Relaxed surfaces of Ir11Zn6B5 (Pmm2)

Miller indices refer to the conventional cell with roughly a = 2.9 Å, b = 11.3 Å, c = 8.5 Å. A slab's termination, or an adsorbate's site, needn't be the most stable one. Unless it was free, the lattice is the bulk crystal's, which may come from another functional.

A (010) slab (10 B, 22 Ir and 12 Zn atoms), relaxed in RPBE:
44
Lattice="2.8973 0 0 0 17.0983 0 0 0 25.7981" pbc="T T F"
Zn 1.449 17.061 7.222
Zn 1.449 11.493 7.441
Zn 1.449 5.572 7.452
Ir 0 15.577 8.833
Ir 0 1.403 8.877
Ir 0 7.187 8.916
Ir 0 9.864 8.943
Ir 0 4.314 9.308
Ir 0 12.758 9.313
B 1.449 2.719 9.702
B 1.449 11.165 9.877
B 1.449 14.345 9.87
B 1.449 5.915 9.988
Zn 1.449 16.99 10.547
Zn 1.449 8.49 10.756
Ir 0 2.533 11.463
Ir 0 14.686 11.498
Ir 0 6.228 11.581
Ir 0 10.987 11.563
B 1.449 1.536 12.786
Ir 0 17.067 12.789
Zn 1.449 4.365 12.892
Zn 1.449 12.915 12.906
Ir 0 8.518 13.009
B 1.449 10.085 13.012
Ir 0 2.438 14.235
Ir 0 14.777 14.218
Ir 0 6.137 14.3
Ir 0 11.083 14.335
Zn 1.449 17.039 15.042
Zn 1.449 8.441 15.251
B 1.449 14.464 15.81
B 1.449 2.616 15.921
B 1.449 5.796 15.928
B 1.449 11.268 16.096
Ir 0 4.209 16.485
Ir 0 12.863 16.49
Ir 0 1.315 16.856
Ir 0 9.952 16.922
Ir 0 15.736 16.882
Ir 0 7.028 16.965
Zn 1.449 14.121 18.346
Zn 1.449 2.944 18.357
Zn 1.449 8.512 18.576

A (010) slab with H added as an adsorbate (30 B, 1 H, 66 Ir and 36 Zn atoms), relaxed in RPBE with the first 75 atoms held:
133
Lattice="8.692 0 0 0 17.0983 0 0 0 25.7981" pbc="T T F"
Zn 1.449 17.061 5.972
Zn 4.346 17.061 5.972
Zn 7.243 17.061 5.972
Zn 1.449 5.572 6.202
Zn 4.346 5.572 6.202
Zn 7.243 5.572 6.202
Zn 1.449 11.493 6.191
Zn 4.346 11.493 6.191
Zn 7.243 11.493 6.191
Ir 0 1.403 7.627
Ir 2.897 1.403 7.627
Ir 5.795 1.403 7.627
Ir 0 15.577 7.583
Ir 2.897 15.577 7.583
Ir 5.795 15.577 7.583
Ir 0 7.187 7.666
Ir 2.897 7.187 7.666
Ir 5.795 7.187 7.666
Ir 0 9.864 7.693
Ir 2.897 9.864 7.693
Ir 5.795 9.864 7.693
Ir 0 4.314 8.058
Ir 2.897 4.314 8.058
Ir 5.795 4.314 8.058
Ir 0 12.758 8.063
Ir 2.897 12.758 8.063
Ir 5.795 12.758 8.063
B 1.449 2.719 8.452
B 4.346 2.719 8.452
B 7.243 2.719 8.452
B 1.449 11.165 8.627
B 4.346 11.165 8.627
B 7.243 11.165 8.627
B 1.449 14.345 8.62
B 4.346 14.345 8.62
B 7.243 14.345 8.62
B 1.449 5.915 8.738
B 4.346 5.915 8.738
B 7.243 5.915 8.738
Zn 1.449 16.99 9.297
Zn 4.346 16.99 9.297
Zn 7.243 16.99 9.297
Zn 1.449 8.49 9.506
Zn 4.346 8.49 9.506
Zn 7.243 8.49 9.506
Ir 0 2.533 10.213
Ir 2.897 2.533 10.213
Ir 5.795 2.533 10.213
Ir 0 14.686 10.248
Ir 2.897 14.686 10.248
Ir 5.795 14.686 10.248
Ir 0 6.228 10.331
Ir 2.897 6.228 10.331
Ir 5.795 6.228 10.331
Ir 0 10.987 10.313
Ir 2.897 10.987 10.313
Ir 5.795 10.987 10.313
B 1.449 1.536 11.536
B 4.346 1.536 11.536
B 7.243 1.536 11.536
Ir 0 17.067 11.539
Ir 2.897 17.067 11.539
Ir 5.795 17.067 11.539
Zn 1.449 4.365 11.642
Zn 4.346 4.365 11.642
Zn 7.243 4.365 11.642
Zn 1.449 12.915 11.656
Zn 4.346 12.915 11.656
Zn 7.243 12.915 11.656
Ir 0 8.518 11.759
Ir 2.897 8.518 11.759
Ir 5.795 8.518 11.759
B 1.449 10.085 11.762
B 4.346 10.085 11.762
B 7.243 10.085 11.762
Ir 0 2.434 12.995
Ir 2.897 2.428 12.991
Ir 5.795 2.428 12.991
Ir 0 14.791 12.974
Ir 2.897 14.797 12.967
Ir 5.795 14.797 12.967
Ir 0 6.146 13.054
Ir 2.896 6.152 13.052
Ir 5.796 6.152 13.052
Ir 0 11.069 13.098
Ir 2.897 11.067 13.096
Ir 5.795 11.067 13.096
Zn 1.416 17.057 13.829
Zn 4.346 17.062 13.801
Zn 7.276 17.057 13.829
Zn 1.447 8.466 14.002
Zn 4.346 8.467 14
Zn 7.245 8.466 14.002
B 1.464 14.464 14.558
B 4.346 14.472 14.556
B 7.228 14.464 14.558
B 1.464 2.642 14.669
B 4.346 2.632 14.674
B 7.228 2.642 14.669
B 1.45 5.801 14.674
B 4.346 5.811 14.669
B 7.242 5.801 14.674
B 4.346 11.277 14.849
B 1.45 11.287 14.853
B 7.242 11.287 14.853
Ir 0 4.216 15.236
Ir 2.901 4.226 15.237
Ir 5.791 4.226 15.237
Ir 0 12.882 15.235
Ir 2.901 12.872 15.24
Ir 5.791 12.872 15.24
Ir 2.898 1.328 15.62
Ir 5.794 1.328 15.62
Ir 2.899 15.748 15.636
Ir 5.793 15.748 15.636
Ir 0 1.388 15.675
Ir 0 7.046 15.715
Ir 2.896 7.054 15.713
Ir 5.796 7.054 15.713
Ir 0 9.965 15.691
Ir 2.896 9.959 15.691
Ir 5.796 9.959 15.691
Ir 0 15.68 15.698
H 0 17.091 16.782
Zn 1.474 3.014 17.13
Zn 4.346 2.966 17.116
Zn 7.218 3.014 17.13
Zn 1.474 14.082 17.123
Zn 4.346 14.129 17.102
Zn 7.218 14.082 17.123
Zn 1.448 8.514 17.345
Zn 4.346 8.514 17.346
Zn 7.244 8.514 17.345

A (010) slab with H added as an adsorbate (30 B, 1 H, 66 Ir and 36 Zn atoms), relaxed in RPBE with the first 75 atoms held:
133
Lattice="8.692 0 0 0 17.0983 0 0 0 25.7981" pbc="T T F"
Zn 1.449 17.061 5.972
Zn 4.346 17.061 5.972
Zn 7.243 17.061 5.972
Zn 1.449 5.572 6.202
Zn 4.346 5.572 6.202
Zn 7.243 5.572 6.202
Zn 1.449 11.493 6.191
Zn 4.346 11.493 6.191
Zn 7.243 11.493 6.191
Ir 0 1.403 7.627
Ir 2.897 1.403 7.627
Ir 5.795 1.403 7.627
Ir 0 15.577 7.583
Ir 2.897 15.577 7.583
Ir 5.795 15.577 7.583
Ir 0 7.187 7.666
Ir 2.897 7.187 7.666
Ir 5.795 7.187 7.666
Ir 0 9.864 7.693
Ir 2.897 9.864 7.693
Ir 5.795 9.864 7.693
Ir 0 4.314 8.058
Ir 2.897 4.314 8.058
Ir 5.795 4.314 8.058
Ir 0 12.758 8.063
Ir 2.897 12.758 8.063
Ir 5.795 12.758 8.063
B 1.449 2.719 8.452
B 4.346 2.719 8.452
B 7.243 2.719 8.452
B 1.449 11.165 8.627
B 4.346 11.165 8.627
B 7.243 11.165 8.627
B 1.449 14.345 8.62
B 4.346 14.345 8.62
B 7.243 14.345 8.62
B 1.449 5.915 8.738
B 4.346 5.915 8.738
B 7.243 5.915 8.738
Zn 1.449 16.99 9.297
Zn 4.346 16.99 9.297
Zn 7.243 16.99 9.297
Zn 1.449 8.49 9.506
Zn 4.346 8.49 9.506
Zn 7.243 8.49 9.506
Ir 0 2.533 10.213
Ir 2.897 2.533 10.213
Ir 5.795 2.533 10.213
Ir 0 14.686 10.248
Ir 2.897 14.686 10.248
Ir 5.795 14.686 10.248
Ir 0 6.228 10.331
Ir 2.897 6.228 10.331
Ir 5.795 6.228 10.331
Ir 0 10.987 10.313
Ir 2.897 10.987 10.313
Ir 5.795 10.987 10.313
B 1.449 1.536 11.536
B 4.346 1.536 11.536
B 7.243 1.536 11.536
Ir 0 17.067 11.539
Ir 2.897 17.067 11.539
Ir 5.795 17.067 11.539
Zn 1.449 4.365 11.642
Zn 4.346 4.365 11.642
Zn 7.243 4.365 11.642
Zn 1.449 12.915 11.656
Zn 4.346 12.915 11.656
Zn 7.243 12.915 11.656
Ir 0 8.518 11.759
Ir 2.897 8.518 11.759
Ir 5.795 8.518 11.759
B 1.449 10.085 11.762
B 4.346 10.085 11.762
B 7.243 10.085 11.762
Ir 0 2.427 12.996
Ir 2.897 2.429 12.992
Ir 5.795 2.429 12.992
Ir 0 14.785 12.972
Ir 2.898 14.788 12.972
Ir 5.794 14.788 12.972
Ir 2.895 6.138 13.052
Ir 5.797 6.138 13.052
Ir 0 6.173 13.097
Ir 0 11.09 13.08
Ir 2.899 11.073 13.09
Ir 5.793 11.073 13.09
Zn 1.45 17.046 13.796
Zn 4.346 17.048 13.797
Zn 7.242 17.046 13.796
Zn 1.421 8.424 14.018
Zn 4.346 8.443 13.99
Zn 7.271 8.424 14.018
B 1.449 14.463 14.563
B 4.346 14.467 14.564
B 7.243 14.463 14.563
B 1.451 2.613 14.675
B 4.346 2.622 14.674
B 7.241 2.613 14.675
B 1.452 5.782 14.672
B 4.346 5.791 14.673
B 7.24 5.782 14.672
B 1.449 11.277 14.835
B 4.346 11.277 14.843
B 7.243 11.277 14.835
Ir 0 4.192 15.24
Ir 2.9 4.208 15.242
Ir 5.792 4.208 15.242
Ir 0 12.864 15.242
Ir 2.897 12.868 15.24
Ir 5.795 12.868 15.24
Ir 0 1.3 15.615
Ir 2.899 1.311 15.616
Ir 5.793 1.311 15.616
Ir 0 15.738 15.64
Ir 2.897 15.742 15.64
Ir 5.795 15.742 15.64
Ir 2.896 7.038 15.706
Ir 5.796 7.038 15.706
Ir 2.894 9.945 15.665
Ir 5.798 9.945 15.665
Ir 0 9.958 15.678
Ir 0 6.92 15.881
Zn 1.451 2.932 17.112
Zn 4.346 2.945 17.118
Zn 7.241 2.932 17.112
Zn 1.45 14.119 17.1
Zn 4.346 14.12 17.1
Zn 7.242 14.119 17.1
Zn 1.464 8.546 17.322
Zn 4.346 8.522 17.334
Zn 7.228 8.546 17.322
H 0 6.422 17.413

A (010) slab with O added as an adsorbate (30 B, 66 Ir, 1 O and 36 Zn atoms), relaxed in RPBE with the first 75 atoms held:
133
Lattice="8.692 0 0 0 17.0983 0 0 0 25.7981" pbc="T T F"
Zn 1.449 17.061 5.972
Zn 4.346 17.061 5.972
Zn 7.243 17.061 5.972
Zn 1.449 5.572 6.202
Zn 4.346 5.572 6.202
Zn 7.243 5.572 6.202
Zn 1.449 11.493 6.191
Zn 4.346 11.493 6.191
Zn 7.243 11.493 6.191
Ir 0 1.403 7.627
Ir 2.897 1.403 7.627
Ir 5.795 1.403 7.627
Ir 0 15.577 7.583
Ir 2.897 15.577 7.583
Ir 5.795 15.577 7.583
Ir 0 7.187 7.666
Ir 2.897 7.187 7.666
Ir 5.795 7.187 7.666
Ir 0 9.864 7.693
Ir 2.897 9.864 7.693
Ir 5.795 9.864 7.693
Ir 0 4.314 8.058
Ir 2.897 4.314 8.058
Ir 5.795 4.314 8.058
Ir 0 12.758 8.063
Ir 2.897 12.758 8.063
Ir 5.795 12.758 8.063
B 1.449 2.719 8.452
B 4.346 2.719 8.452
B 7.243 2.719 8.452
B 1.449 11.165 8.627
B 4.346 11.165 8.627
B 7.243 11.165 8.627
B 1.449 14.345 8.62
B 4.346 14.345 8.62
B 7.243 14.345 8.62
B 1.449 5.915 8.738
B 4.346 5.915 8.738
B 7.243 5.915 8.738
Zn 1.449 16.99 9.297
Zn 4.346 16.99 9.297
Zn 7.243 16.99 9.297
Zn 1.449 8.49 9.506
Zn 4.346 8.49 9.506
Zn 7.243 8.49 9.506
Ir 0 2.533 10.213
Ir 2.897 2.533 10.213
Ir 5.795 2.533 10.213
Ir 0 14.686 10.248
Ir 2.897 14.686 10.248
Ir 5.795 14.686 10.248
Ir 0 6.228 10.331
Ir 2.897 6.228 10.331
Ir 5.795 6.228 10.331
Ir 0 10.987 10.313
Ir 2.897 10.987 10.313
Ir 5.795 10.987 10.313
B 1.449 1.536 11.536
B 4.346 1.536 11.536
B 7.243 1.536 11.536
Ir 0 17.067 11.539
Ir 2.897 17.067 11.539
Ir 5.795 17.067 11.539
Zn 1.449 4.365 11.642
Zn 4.346 4.365 11.642
Zn 7.243 4.365 11.642
Zn 1.449 12.915 11.656
Zn 4.346 12.915 11.656
Zn 7.243 12.915 11.656
Ir 0 8.518 11.759
Ir 2.897 8.518 11.759
Ir 5.795 8.518 11.759
B 1.449 10.085 11.762
B 4.346 10.085 11.762
B 7.243 10.085 11.762
Ir 0 2.428 12.974
Ir 2.9 2.426 13
Ir 5.792 2.426 13
Ir 0 6.167 13.043
Ir 0 14.785 12.97
Ir 2.898 14.79 12.973
Ir 5.794 14.79 12.973
Ir 2.903 6.141 13.055
Ir 5.789 6.141 13.055
Ir 0 11.071 13.096
Ir 2.898 11.072 13.096
Ir 5.794 11.072 13.096
Zn 1.45 17.043 13.785
Zn 7.242 17.043 13.785
Zn 4.346 17.072 13.803
Zn 1.451 8.464 13.999
Zn 4.346 8.46 13.998
Zn 7.241 8.464 13.999
B 1.448 14.472 14.566
B 4.346 14.48 14.561
B 7.244 14.472 14.566
B 1.454 2.63 14.702
B 4.346 2.609 14.69
B 7.238 2.63 14.702
B 1.454 5.799 14.672
B 4.346 5.786 14.678
B 7.238 5.799 14.672
B 1.45 11.281 14.857
B 4.346 11.284 14.854
B 7.242 11.281 14.857
Ir 0 4.209 15.172
Ir 2.89 4.21 15.238
Ir 5.802 4.21 15.238
Ir 0 12.867 15.244
Ir 2.897 12.876 15.244
Ir 5.795 12.876 15.244
Ir 0 1.3 15.533
Ir 2.88 1.318 15.639
Ir 5.812 1.318 15.639
Ir 0 15.737 15.645
Ir 2.895 15.764 15.637
Ir 5.797 15.764 15.637
Ir 0 7.042 15.701
Ir 2.898 7.049 15.71
Ir 5.794 7.049 15.71
Ir 0 9.952 15.689
Ir 2.899 9.956 15.688
Ir 5.793 9.956 15.688
Zn 4.346 2.963 17.086
Zn 1.453 14.137 17.1
Zn 4.346 14.139 17.085
Zn 7.239 14.137 17.1
Zn 1.445 3.003 17.249
Zn 7.247 3.003 17.249
Zn 1.448 8.507 17.344
Zn 4.346 8.51 17.348
Zn 7.244 8.507 17.344
O 0 3.175 18.41

A (010) slab with O added as an adsorbate (30 B, 66 Ir, 1 O and 36 Zn atoms), relaxed in RPBE with the first 75 atoms held:
133
Lattice="8.692 0 0 0 17.0983 0 0 0 25.7981" pbc="T T F"
Zn 1.449 17.061 5.972
Zn 4.346 17.061 5.972
Zn 7.243 17.061 5.972
Zn 1.449 5.572 6.202
Zn 4.346 5.572 6.202
Zn 7.243 5.572 6.202
Zn 1.449 11.493 6.191
Zn 4.346 11.493 6.191
Zn 7.243 11.493 6.191
Ir 0 1.403 7.627
Ir 2.897 1.403 7.627
Ir 5.795 1.403 7.627
Ir 0 15.577 7.583
Ir 2.897 15.577 7.583
Ir 5.795 15.577 7.583
Ir 0 7.187 7.666
Ir 2.897 7.187 7.666
Ir 5.795 7.187 7.666
Ir 0 9.864 7.693
Ir 2.897 9.864 7.693
Ir 5.795 9.864 7.693
Ir 0 4.314 8.058
Ir 2.897 4.314 8.058
Ir 5.795 4.314 8.058
Ir 0 12.758 8.063
Ir 2.897 12.758 8.063
Ir 5.795 12.758 8.063
B 1.449 2.719 8.452
B 4.346 2.719 8.452
B 7.243 2.719 8.452
B 1.449 11.165 8.627
B 4.346 11.165 8.627
B 7.243 11.165 8.627
B 1.449 14.345 8.62
B 4.346 14.345 8.62
B 7.243 14.345 8.62
B 1.449 5.915 8.738
B 4.346 5.915 8.738
B 7.243 5.915 8.738
Zn 1.449 16.99 9.297
Zn 4.346 16.99 9.297
Zn 7.243 16.99 9.297
Zn 1.449 8.49 9.506
Zn 4.346 8.49 9.506
Zn 7.243 8.49 9.506
Ir 0 2.533 10.213
Ir 2.897 2.533 10.213
Ir 5.795 2.533 10.213
Ir 0 14.686 10.248
Ir 2.897 14.686 10.248
Ir 5.795 14.686 10.248
Ir 0 6.228 10.331
Ir 2.897 6.228 10.331
Ir 5.795 6.228 10.331
Ir 0 10.987 10.313
Ir 2.897 10.987 10.313
Ir 5.795 10.987 10.313
B 1.449 1.536 11.536
B 4.346 1.536 11.536
B 7.243 1.536 11.536
Ir 0 17.067 11.539
Ir 2.897 17.067 11.539
Ir 5.795 17.067 11.539
Zn 1.449 4.365 11.642
Zn 4.346 4.365 11.642
Zn 7.243 4.365 11.642
Zn 1.449 12.915 11.656
Zn 4.346 12.915 11.656
Zn 7.243 12.915 11.656
Ir 0 8.518 11.759
Ir 2.897 8.518 11.759
Ir 5.795 8.518 11.759
B 1.449 10.085 11.762
B 4.346 10.085 11.762
B 7.243 10.085 11.762
Ir 0 2.421 12.993
Ir 2.898 2.429 12.992
Ir 5.794 2.429 12.992
Ir 0 14.786 12.971
Ir 2.898 14.789 12.972
Ir 5.794 14.789 12.972
Ir 2.896 6.147 13.053
Ir 5.796 6.147 13.053
Ir 0 6.154 13.087
Ir 0 11.095 13.064
Ir 2.903 11.077 13.091
Ir 5.789 11.077 13.091
Zn 1.449 17.048 13.796
Zn 7.243 17.048 13.796
Zn 4.346 17.051 13.796
Zn 1.407 8.409 14.024
Zn 7.284 8.409 14.024
Zn 4.346 8.467 13.993
B 1.45 14.465 14.563
B 4.346 14.469 14.564
B 7.242 14.465 14.563
B 1.448 2.611 14.675
B 4.346 2.627 14.674
B 7.244 2.611 14.675
B 1.441 5.798 14.669
B 4.346 5.794 14.679
B 7.251 5.798 14.669
B 1.448 11.284 14.826
B 7.244 11.284 14.826
B 4.346 11.255 14.863
Ir 0 4.182 15.239
Ir 2.896 4.212 15.236
Ir 5.796 4.212 15.237
Ir 0 12.868 15.237
Ir 2.902 12.866 15.238
Ir 5.79 12.866 15.238
Ir 0 1.299 15.62
Ir 2.9 1.314 15.616
Ir 5.792 1.313 15.616
Ir 0 9.973 15.646
Ir 0 15.741 15.641
Ir 2.897 15.746 15.64
Ir 5.795 15.746 15.64
Ir 2.9 7.043 15.703
Ir 5.793 7.043 15.703
Ir 2.867 9.935 15.666
Ir 5.825 9.935 15.666
Ir 0 6.92 15.828
Zn 1.453 2.943 17.112
Zn 7.239 2.943 17.112
Zn 4.346 2.954 17.111
Zn 1.452 14.116 17.094
Zn 4.346 14.122 17.097
Zn 7.24 14.116 17.094
Zn 4.346 8.539 17.324
Zn 1.515 8.607 17.417
Zn 7.18 8.608 17.417
O 0.001 7.483 17.919

A (010) slab (10 B, 22 Ir and 12 Zn atoms), relaxed in r2SCAN:
44
Lattice="2.8711 0 0 0 16.8741 0 0 0 25.5943" pbc="T T F"
Zn 1.436 16.848 7.236
Zn 1.436 5.506 7.459
Zn 1.436 11.329 7.451
Ir 0 15.381 8.781
Ir 0 1.371 8.852
Ir 0 7.106 8.863
Ir 0 9.72 8.897
Ir 0 4.259 9.237
Ir 0 12.59 9.241
B 1.436 2.684 9.649
B 1.436 11.018 9.814
B 1.436 14.158 9.8
B 1.436 5.838 9.92
Zn 1.436 16.737 10.483
Zn 1.436 8.364 10.695
Ir 0 2.527 11.387
Ir 0 14.483 11.415
Ir 0 6.141 11.495
Ir 0 10.854 11.473
B 1.436 1.528 12.683
Ir 0 16.85 12.684
Zn 1.436 4.312 12.796
Zn 1.436 12.749 12.799
Ir 0 8.413 12.91
B 1.436 9.965 12.912
Ir 0 2.417 14.122
Ir 0 14.578 14.1
Ir 0 6.046 14.18
Ir 0 10.964 14.207
Zn 1.436 16.801 14.899
Zn 1.436 8.3 15.111
B 1.436 14.275 15.674
B 1.436 2.581 15.78
B 1.436 5.721 15.795
B 1.436 11.122 15.946
Ir 0 4.153 16.353
Ir 0 12.696 16.357
Ir 0 1.283 16.697
Ir 0 9.808 16.742
Ir 0 15.543 16.731
Ir 0 6.944 16.813
Zn 1.436 2.892 18.143
Zn 1.436 13.943 18.135
Zn 1.436 8.411 18.359

A (010) slab (5 B, 11 Ir and 6 Zn atoms), relaxed in r2SCAN with the first 10 atoms held:
22
Lattice="2.8711 0 0 0 8.4371 0 0 0 24.0094" pbc="T T F"
B 1.436 2.662 9.796
B 1.436 5.771 9.909
Zn 1.436 8.31 10.534
Ir 0 2.496 11.436
Ir 0 6.122 11.44
B 1.436 1.517 12.797
Zn 1.436 4.349 12.797
Ir 0 8.434 12.797
Ir 0 2.496 14.158
Ir 0 6.122 14.155
Zn 1.436 2.89 7.203
Zn 1.436 5.42 7.179
Zn 1.436 8.421 7.228
Ir 0 6.915 8.71
Ir 0 1.417 8.818
Ir 0 4.205 9.195
Zn 1.436 8.355 14.993
B 1.436 5.757 15.769
B 1.436 2.631 15.956
Ir 0 4.2 16.316
Ir 0 1.31 16.663
Ir 0 7.017 16.704

A (011) slab (10 B, 22 Ir and 12 Zn atoms), relaxed in r2SCAN with the first 16 atoms held:
44
Lattice="2.8711 0 0 0 14.0817 0 0 0 26.6208" pbc="T T F"
Ir 0 0.406 11.432
B 1.436 5.77 11.508
Ir 0 7.397 11.739
Zn 1.436 9.564 11.99
Zn 1.436 2.606 12.1
Ir 0 11.761 12.105
B 1.436 13.273 12.548
Ir 0 4.755 12.706
Zn 1.436 6.791 13.915
Ir 0 9.055 14.13
Ir 0 13.722 14.137
Ir 0 2.581 14.333
Zn 1.436 11.298 14.306
B 1.436 1.145 14.969
Ir 0 5.053 15.371
B 1.436 9.053 15.706
Zn 1.436 6.288 7.059
Zn 1.436 1.857 7.306
Ir 0 4.092 7.406
Ir 0 8.526 7.501
Ir 0 11.539 7.795
B 1.436 9.994 8.021
Ir 0 14.069 8.555
B 1.436 4.016 8.927
Zn 1.436 7.637 9.493
B 1.436 0.911 9.779
Ir 0 2.589 9.839
Ir 0 5.369 9.891
Ir 0 9.907 9.89
Zn 1.436 12.198 9.914
Zn 1.436 12.785 16.281
Zn 1.436 3.149 16.529
Ir 0 10.456 16.478
Ir 0 0.852 16.618
B 1.436 6.026 16.582
Ir 0 7.705 16.673
Ir 0 5.485 18.253
Ir 0 12.471 18.423
Ir 0 2.709 18.684
Zn 1.436 0.515 18.936
B 1.436 4.111 18.952
Ir 0 9.656 18.977
B 1.436 11.098 19.004
Zn 1.436 7.499 19.136

A (001) slab (10 B, 22 Ir and 12 Zn atoms), relaxed in r2SCAN with the first 21 atoms held:
44
Lattice="2.8711 0 0 0 11.2743 0 0 0 29.8147" pbc="T T F"
Ir 0 3.595 11.49
Ir 0 7.679 11.49
Zn 1.436 0 11.636
Zn 1.436 5.637 12.684
B 1.436 2.888 13.058
B 1.436 8.386 13.058
Ir 0 1.358 13.409
Ir 0 9.917 13.409
Ir 0 4.052 14.218
Ir 0 7.222 14.218
Zn 1.436 2.263 15.597
Zn 1.436 9.011 15.597
Ir 0 0 15.721
Zn 1.436 5.637 15.717
Ir 0 3.947 17.126
Ir 0 7.327 17.126
B 1.436 0 17.242
Ir 0 1.361 18.22
Ir 0 9.913 18.22
B 1.436 3.002 18.386
B 1.436 8.273 18.386
Zn 1.436 2.195 7.221
Zn 1.436 9.079 7.221
Ir 0 0 7.336
Zn 1.436 5.637 7.339
Ir 0 3.925 8.635
Ir 0 7.349 8.635
B 1.436 0 8.835
Ir 0 1.366 9.851
B 1.436 2.996 9.935
B 1.436 8.278 9.935
Ir 0 9.908 9.851
Zn 1.436 5.637 10.16
Zn 1.436 5.637 18.538
Ir 0 3.502 19.91
Ir 0 7.772 19.91
Zn 1.436 0 20.068
Zn 1.436 5.637 20.934
Ir 0 1.333 21.861
Ir 0 9.941 21.861
B 1.436 2.722 22.299
B 1.436 8.553 22.299
Ir 0 4.193 22.496
Ir 0 7.081 22.496

A (012) slab (15 B, 33 Ir and 18 Zn atoms), relaxed in r2SCAN with the first 24 atoms held:
66
Lattice="2.8711 0 0 0 24.0755 0 0 0 27.0943" pbc="T T F"
B 1.436 22.197 11.617
Ir 0 9.193 12.032
Ir 0 13.515 12.02
Ir 0 17.704 11.952
Zn 1.436 1.524 12.145
B 1.436 4.728 12.465
Zn 1.436 11.352 12.697
Zn 1.436 19.807 12.751
Ir 0 6.224 13.143
Ir 0 3.417 13.33
Ir 0 22.181 13.269
B 1.436 14.048 13.444
B 1.436 17.26 13.464
Ir 0 15.666 13.884
Zn 1.436 8.234 13.992
Ir 0 0.874 14.282
B 1.436 23.393 14.49
Ir 0 10.31 14.719
Ir 0 18.356 14.7
Ir 0 13.116 14.838
Zn 1.436 5.032 15.062
Zn 1.436 20.687 15.102
B 1.436 11.638 15.568
Ir 0 7.145 15.903
Zn 1.436 2.167 7.307
Ir 0 0.089 8.123
Ir 0 4.264 8.062
Zn 1.436 6.473 8.319
Zn 1.436 12.046 8.405
Zn 1.436 22.063 8.832
B 1.436 15.342 8.895
Ir 0 13.939 9.333
Ir 0 8.476 9.358
Ir 0 16.728 9.402
B 1.436 0.599 9.534
B 1.436 3.792 9.506
Zn 1.436 18.902 9.775
Ir 0 2.198 10.048
Ir 0 11.298 10.341
B 1.436 9.685 10.388
Ir 0 20.857 10.737
Ir 0 4.849 10.796
Ir 0 23.69 10.944
Zn 1.436 7.106 11.058
Zn 1.436 15.566 11.288
Ir 0 3.01 15.981
Ir 0 22.681 15.993
Zn 1.436 15.04 16.072
Zn 1.436 0.839 16.533
B 1.436 18.271 16.636
Zn 1.436 9.364 16.824
Ir 0 19.781 17.036
Ir 0 11.712 17.168
Ir 0 16.903 17.238
B 1.436 3.657 17.412
B 1.436 6.806 17.477
Ir 0 5.188 17.894
Zn 1.436 21.662 18.132
Ir 0 14.484 18.171
B 1.436 12.998 18.482
Ir 0 23.853 18.482
Ir 0 7.951 18.551
Ir 0 2.612 18.746
B 1.436 1.12 19.007
Zn 1.436 9.957 19.495
Ir 0 12.098 19.761
